Relaxed structures: P21/m ZrSe3(001) on F-43m AlSb(110)

4 cells of ZrSe3(001) on 3 of AlSb(110), with [010] along [1-1-2]; the film is strained by +0.4% and −1.5% in the plane and +0.9% along its normal. The learned potential PET-MAD placed the film on the substrate, for up to three pairs of terminations. DFT then relaxed up to 6 Å on each side of the interface, with the rest of the substrate held and the rest of the film rigid, and the same atoms of each slab alone.

The strained slab of P21/m ZrSe3(001) alone (72 Se and 24 Zr atoms), relaxed in r2SCAN+rVV10:
96
Lattice="4.3594 6.1652 0 -8.7189 6.1652 0 0 0 38.4" pbc="T T F"
Se -0.314 0.879 6.531
Se -2.236 2.237 6.53
Se -4.673 3.962 6.531
Se 1.865 3.962 6.531
Se -6.596 5.32 6.53
Se -0.056 5.32 6.531
Se -2.494 7.045 6.531
Se -4.416 8.402 6.531
Zr -0.185 3.1 8.162
Zr -4.544 6.182 8.162
Zr 1.995 6.182 8.162
Zr -2.365 9.265 8.162
Se -2.366 4.641 9.158
Se -6.725 7.724 9.158
Se -0.186 7.724 9.158
Se -4.545 10.806 9.158
Se -1.275 1.558 10.151
Se -5.634 4.641 10.151
Se 0.905 4.641 10.151
Se -3.455 7.723 10.151
Zr -3.455 3.1 11.141
Zr -7.815 6.182 11.141
Zr -1.275 6.182 11.141
Zr -5.635 9.265 11.141
Se 1.101 2.297 12.805
Se -1.46 3.89 12.775
Se -3.258 5.379 12.805
Se 3.281 5.379 12.805
Se -5.82 6.972 12.775
Se 0.719 6.972 12.775
Se -1.078 8.462 12.805
Se -3.64 10.055 12.775
Se -1.372 1.526 16.046
Se -5.732 4.609 16.046
Se 0.807 4.609 16.046
Se -3.552 7.691 16.046
Se -3.178 3.008 16.077
Se -7.537 6.091 16.077
Se -0.998 6.091 16.077
Se -5.357 9.173 16.077
Zr -1.177 3.808 17.71
Zr -5.536 6.89 17.71
Zr 1.003 6.89 17.71
Zr -3.357 9.973 17.71
Se 1 2.262 18.697
Se -3.359 5.345 18.697
Se 3.18 5.345 18.697
Se -1.179 8.428 18.697
Se -2.265 2.262 19.698
Se -6.625 5.344 19.698
Se -0.086 5.344 19.698
Se -4.445 8.427 19.698
Zr -0.089 0.719 20.686
Zr -4.448 3.802 20.686
Zr 2.091 3.802 20.686
Zr -2.268 6.884 20.686
Se -2.453 4.592 22.32
Se -6.813 7.674 22.32
Se -0.273 7.674 22.32
Se -4.633 10.757 22.32
Se 0.108 2.999 22.35
Se -4.251 6.081 22.35
Se 2.288 6.081 22.35
Se -2.071 9.164 22.35
Se 0.189 0.627 25.622
Se -2.365 2.228 25.591
Se -4.17 3.71 25.622
Se 2.369 3.71 25.622
Se -6.725 5.311 25.591
Se -0.185 5.311 25.591
Se -1.991 6.793 25.622
Se -4.545 8.394 25.591
Zr -2.17 4.51 27.255
Zr -6.529 7.592 27.255
Zr 0.01 7.592 27.255
Zr -4.349 10.675 27.255
Se 0.009 2.965 28.253
Se -4.351 6.048 28.253
Se 2.188 6.048 28.253
Se -2.171 9.131 28.253
Se -3.26 2.967 29.23
Se -7.619 6.049 29.23
Se -1.08 6.049 29.23
Se -5.44 9.132 29.23
Zr -1.082 1.427 30.241
Zr -5.442 4.509 30.241
Zr 1.097 4.509 30.241
Zr -3.262 7.592 30.241
Se 0.961 2.293 31.873
Se -0.952 3.64 31.869
Se -3.399 5.376 31.873
Se 3.14 5.376 31.873
Se -5.312 6.723 31.869
Se 1.227 6.723 31.869
Se -1.219 8.458 31.873
Se -3.132 9.805 31.869
